Relaxed surfaces of Tl2TiO5 (Pnma)

Miller indices refer to the conventional cell with roughly a = 7.5 Å, b = 3.6 Å, c = 15.3 Å. A slab's termination, or an adsorbate's site, needn't be the most stable one. Unless it was free, the lattice is the bulk crystal's, which may come from another functional.

A (101) slab (40 O, 8 Ti and 16 Tl atoms), relaxed in r2SCAN:
64
Lattice="3.605 0 0 0 17.0734 0 0 0 27.8033" pbc="T T F"
O 2.704 4.992 6.989
O 0.901 7.165 7.35
Ti 0.901 5.387 7.449
O 0.901 9.897 7.425
Tl 2.704 8.686 7.666
O 2.704 11.797 8.108
Ti 0.901 11.576 8.59
O 0.901 16.03 8.84
O 2.704 2.075 9.06
O 0.901 5.02 9.261
Tl 2.704 14.888 9.438
O 0.901 13.353 9.52
Tl 0.901 0.926 9.78
O 2.704 7.984 9.811
O 0.901 10.63 10.118
Tl 2.704 3.785 10.377
Tl 0.901 6.806 10.706
O 2.704 17.01 11.069
Tl 2.704 9.709 11.228
O 0.901 2.705 11.276
O 2.704 5.677 11.547
O 2.704 14.378 11.657
Tl 0.901 13.042 11.819
O 0.901 8.543 12.133
O 2.704 11.618 12.23
Ti 2.704 16.183 12.685
O 0.901 15.862 13.103
Tl 0.901 2.244 13.362
O 2.704 3.751 13.492
O 0.901 6.06 13.619
O 2.704 0.837 13.678
Ti 2.704 5.523 13.687
Ti 0.901 8.319 14.117
O 0.901 13.005 14.125
O 2.704 7.782 14.184
O 0.901 10.091 14.311
Tl 2.704 11.598 14.442
O 2.704 15.053 14.7
Ti 0.901 14.733 15.118
O 0.901 2.224 15.573
O 2.704 5.299 15.67
Tl 2.704 0.8 15.984
O 0.901 16.538 16.146
O 0.901 8.165 16.256
O 2.704 11.137 16.527
Tl 0.901 4.133 16.575
O 0.901 13.905 16.735
Tl 2.704 7.037 17.097
Tl 0.901 10.057 17.427
O 2.704 3.212 17.685
O 0.901 5.858 17.993
Tl 2.704 12.916 18.024
O 2.704 0.489 18.284
Tl 0.901 16.027 18.365
O 2.704 8.822 18.542
O 0.901 11.767 18.743
O 2.704 14.885 18.964
Ti 2.704 2.266 19.213
O 0.901 2.045 19.695
Tl 0.901 5.156 20.138
O 2.704 3.946 20.379
Ti 2.704 8.455 20.354
O 2.704 6.677 20.453
O 0.901 8.85 20.814

A (100) slab (40 O, 8 Ti and 16 Tl atoms), relaxed in r2SCAN:
64
Lattice="3.605 0 0 0 15.3731 0 0 0 28.6541" pbc="T T F"
O 2.704 14.462 7.225
O 2.704 10.229 7.314
Tl 0.901 8.952 7.744
Ti 0.901 14.259 7.794
O 2.704 2.394 7.903
O 2.704 7.634 8.144
Tl 0.901 3.688 8.265
O 0.901 12.636 8.472
O 2.704 4.998 8.757
Tl 2.704 11.362 9.2
O 0.901 15.277 9.349
Ti 2.704 6.606 9.73
O 0.901 10 9.756
Tl 2.704 1.352 9.9
O 0.901 6.941 10.093
O 0.901 2.662 10.265
O 2.704 12.682 10.99
O 2.704 8.388 11.123
Ti 0.901 8.857 11.376
Tl 0.901 14.116 11.385
O 2.704 5.405 11.526
O 2.704 0.09 11.729
Tl 0.901 4.047 11.922
O 0.901 10.375 12.385
O 2.704 2.695 12.624
Tl 2.704 11.63 12.987
O 0.901 7.785 13.139
O 0.901 13.103 13.382
Tl 2.704 6.443 13.547
Ti 2.704 1.197 13.594
O 0.901 0.676 13.738
O 0.901 5.011 13.905
O 2.704 10.362 14.749
O 2.704 14.697 14.916
Tl 0.901 8.93 15.108
Ti 0.901 14.176 15.06
O 2.704 2.27 15.272
O 2.704 7.588 15.516
Tl 0.901 3.743 15.667
O 0.901 12.678 16.03
O 2.704 4.999 16.269
Tl 2.704 11.326 16.732
O 0.901 15.283 16.925
O 0.901 9.968 17.128
Tl 2.704 1.257 17.269
Ti 2.704 6.516 17.278
O 0.901 6.985 17.531
O 0.901 2.691 17.664
O 2.704 12.712 18.389
O 2.704 8.432 18.561
Tl 0.901 14.021 18.754
O 2.704 5.373 18.898
Ti 0.901 8.767 18.924
O 2.704 0.097 19.305
Tl 0.901 4.011 19.454
O 0.901 10.375 19.897
O 2.704 2.737 20.182
Tl 2.704 11.685 20.39
O 0.901 7.739 20.51
O 0.901 12.979 20.751
Ti 2.704 1.114 20.86
Tl 2.704 6.421 20.911
O 0.901 5.144 21.34
O 0.901 0.911 21.429

A (013) slab (80 O, 16 Ti and 32 Tl atoms), relaxed in r2SCAN with the first 60 atoms held:
128
Lattice="7.4276 0 0 0 18.7961 0 0 0 25.8367" pbc="T T F"
O 1.719 5.631 10.625
O 1.995 15.029 10.625
O 0.451 2.717 10.779
O 4.904 8.961 10.764
O 3.263 12.115 10.779
O 6.238 18.359 10.764
O 6.486 5.991 10.879
O 4.656 15.389 10.879
Ti 4.472 0.436 11.379
Tl 0.754 0.506 11.428
Tl 2.43 3.548 11.364
Ti 6.67 9.834 11.379
Tl 2.96 9.904 11.428
Tl 1.284 12.946 11.364
Tl 6.143 3.776 11.524
Tl 4.468 6.818 11.46
Ti 0.758 6.887 11.509
Tl 4.998 13.174 11.524
Tl 6.674 16.216 11.46
Ti 2.956 16.285 11.509
O 2.772 1.332 12.009
O 0.942 10.731 12.009
O 4.164 4.607 12.109
O 2.524 7.761 12.124
O 6.977 14.005 12.109
O 1.19 17.159 12.124
O 5.433 1.693 12.263
O 5.709 11.091 12.263
O 6.907 8.423 12.59
O 4.234 17.821 12.59
O 0.52 6.225 13.247
O 3.194 15.623 13.247
O 1.719 3.556 13.574
O 1.995 12.954 13.574
O 0.451 0.642 13.728
O 4.904 6.887 13.713
O 3.263 10.04 13.728
O 6.238 16.285 13.713
O 6.486 3.917 13.828
O 4.656 13.315 13.828
Tl 2.43 1.474 14.313
Ti 6.67 7.76 14.327
Tl 1.284 10.872 14.313
Ti 4.472 17.158 14.327
Tl 4.468 4.743 14.409
Tl 2.96 7.83 14.376
Tl 6.674 14.141 14.409
Tl 0.754 17.228 14.376
Tl 6.143 1.701 14.473
Ti 0.758 4.813 14.458
Tl 4.998 11.099 14.473
Ti 2.956 14.211 14.458
O 0.942 8.656 14.958
O 2.772 18.054 14.958
O 4.164 2.533 15.058
O 2.524 5.687 15.072
O 6.977 11.931 15.058
O 1.19 15.085 15.072
O 5.709 9.017 15.212
O 5.433 18.415 15.212
O 3.407 1.095 7.389
O 0.307 10.493 7.389
O 1.666 7.693 7.696
O 2.048 17.091 7.696
O 6.21 1.629 7.765
O 0.46 4.772 7.775
O 4.932 11.027 7.765
O 3.254 14.17 7.775
O 6.387 7.994 8.018
O 4.755 17.392 8.018
Ti 4.43 2.301 8.359
Tl 2.296 5.673 8.449
Ti 0.688 8.94 8.433
Ti 6.711 11.699 8.359
Tl 1.418 15.071 8.449
Ti 3.025 18.338 8.433
Tl 0.597 2.652 8.463
Tl 4.484 8.92 8.5
Tl 3.116 12.05 8.463
Tl 6.657 18.318 8.5
Tl 6.173 5.852 8.609
Tl 4.969 15.25 8.609
O 2.744 3.404 8.854
O 0.97 12.802 8.854
O 1.144 0.475 9.085
O 5.437 3.823 9.137
O 4.105 6.657 9.066
O 2.57 9.873 9.085
O 5.704 13.221 9.137
O 7.037 16.056 9.066
O 4.302 1.225 9.732
O 6.84 10.623 9.732
O 0.531 8.344 10.292
O 3.183 17.742 10.292
O 6.897 6.303 15.545
O 4.245 15.701 15.545
O 0.588 4.024 16.105
O 3.126 13.422 16.105
O 1.724 1.427 16.7
O 1.99 10.825 16.7
O 4.858 4.775 16.752
O 3.323 7.99 16.771
O 6.284 14.173 16.752
O 0.391 17.388 16.771
O 6.458 1.845 16.983
O 4.684 11.243 16.983
Tl 1.255 8.795 17.227
Tl 2.459 18.194 17.227
Tl 2.943 5.728 17.336
Tl 0.771 15.126 17.336
Tl 4.311 2.598 17.374
Ti 6.739 5.708 17.404
Tl 5.132 8.975 17.388
Tl 6.83 11.996 17.374
Ti 4.402 15.106 17.404
Tl 6.009 18.373 17.388
Ti 0.717 2.949 17.478
Ti 2.997 12.347 17.478
O 1.041 6.653 17.819
O 2.673 16.051 17.819
O 4.173 0.478 18.062
O 2.496 3.621 18.072
O 5.762 6.955 18.141
O 6.968 9.876 18.062
O 1.218 13.019 18.072
O 5.38 16.353 18.141
O 7.12 4.155 18.447
O 4.021 13.553 18.447

A (012) slab (80 O, 16 Ti and 32 Tl atoms), relaxed in r2SCAN:
128
Lattice="7.4276 0 0 0 16.9799 0 0 0 28.4201" pbc="T T F"
O 2.307 14.676 7.526
O 4.859 15.302 7.568
O 3.319 11.963 8.002
Tl 6.725 16.107 8.007
Ti 2.981 16.213 8.148
O 1.152 0.052 8.285
O 0.347 8.389 8.256
O 4.97 8.933 8.501
O 4.106 0.832 8.605
Tl 1.45 12.953 8.581
Tl 4.946 13.238 8.62
O 1.695 5.68 8.95
Ti 6.702 9.706 9.046
O 7.025 14.017 8.959
Tl 3.149 10.041 9.052
O 6.411 6.049 9.249
O 0.994 10.866 9.324
Ti 0.709 7.025 9.488
O 5.723 11.323 9.538
O 0.44 2.856 9.621
Tl 4.522 7.019 9.609
O 3.176 15.882 9.867
O 2.598 8.036 9.99
Tl 2.273 3.857 10.093
Tl 6.189 4.049 10.194
O 6.241 16.679 10.157
Ti 4.41 0.689 10.398
Tl 0.699 0.809 10.541
O 4.128 4.863 10.491
O 6.802 8.895 10.582
O 2.037 13.294 10.749
O 4.67 13.788 10.84
O 2.723 1.667 10.966
O 5.387 2.104 11.074
Tl 6.679 14.69 11.238
O 3.291 10.504 11.333
O 0.571 6.764 11.419
Ti 2.937 14.74 11.382
Tl 1.29 11.391 11.746
O 1.189 15.733 11.68
Tl 5.058 11.664 11.779
O 4.891 7.422 11.866
O 4.21 16.513 12.014
O 1.713 4.163 12.275
Tl 2.914 8.443 12.29
O 6.992 12.595 12.259
O 6.472 4.563 12.412
Ti 6.633 8.401 12.387
O 0.427 1.286 12.828
Tl 4.42 5.415 12.838
Ti 0.727 5.589 12.844
O 0.942 9.388 12.775
O 5.703 9.786 13.038
O 3.186 14.429 13.143
Tl 2.44 2.166 13.239
Tl 6.107 2.429 13.332
O 2.52 6.503 13.364
O 6.245 15.158 13.429
O 6.931 7.183 13.715
O 4.172 3.36 13.805
Ti 4.451 16.167 13.805
O 2.006 11.832 13.94
Tl 0.744 16.212 13.906
O 4.676 12.253 14.085
O 2.752 0.135 14.335
O 5.422 0.556 14.48
Tl 6.684 13.155 14.514
O 3.255 9.028 14.615
Ti 2.976 13.201 14.615
O 0.497 5.204 14.706
O 1.183 14.21 14.991
O 4.907 5.885 15.056
Tl 1.321 9.959 15.088
Tl 4.988 10.222 15.181
O 4.241 14.939 15.277
O 1.725 2.602 15.382
O 6.485 3 15.645
Ti 6.701 6.799 15.576
Tl 3.007 6.973 15.582
O 7.001 11.102 15.592
Ti 0.795 3.986 16.033
O 0.956 7.825 16.008
Tl 4.514 3.945 16.13
O 5.714 8.225 16.145
O 0.436 16.773 16.161
O 3.218 12.855 16.406
Tl 2.37 0.723 16.641
O 2.536 4.966 16.554
Tl 6.137 0.997 16.675
O 6.238 13.635 16.74
O 6.857 5.624 17.001
Ti 4.491 14.627 17.038
O 4.137 1.883 17.087
Tl 0.749 14.678 17.182
O 2.041 10.284 17.346
O 4.704 10.721 17.455
O 2.758 15.579 17.58
O 5.391 16.073 17.671
O 0.626 3.492 17.838
O 3.3 7.525 17.929
Tl 6.729 11.579 17.879
Ti 3.018 11.699 18.022
Tl 1.239 8.339 18.226
Tl 5.154 8.53 18.327
O 1.187 12.689 18.263
O 4.829 4.351 18.43
O 4.251 13.485 18.553
Tl 2.906 5.369 18.811
O 6.987 9.532 18.799
O 1.705 1.065 18.882
Ti 6.719 5.362 18.932
O 6.433 1.522 19.096
O 1.017 6.338 19.171
Tl 4.279 2.347 19.369
Ti 0.725 2.682 19.374
O 5.732 6.708 19.47
O 0.402 15.351 19.461
O 3.322 11.556 19.815
Tl 2.481 16.13 19.8
Tl 5.977 16.414 19.839
O 2.458 3.455 19.919
O 6.276 12.335 20.136
O 7.081 3.998 20.164
Ti 4.447 13.155 20.272
O 4.108 0.425 20.418
Tl 0.703 13.261 20.413
O 2.569 14.066 20.852
O 5.12 14.692 20.894
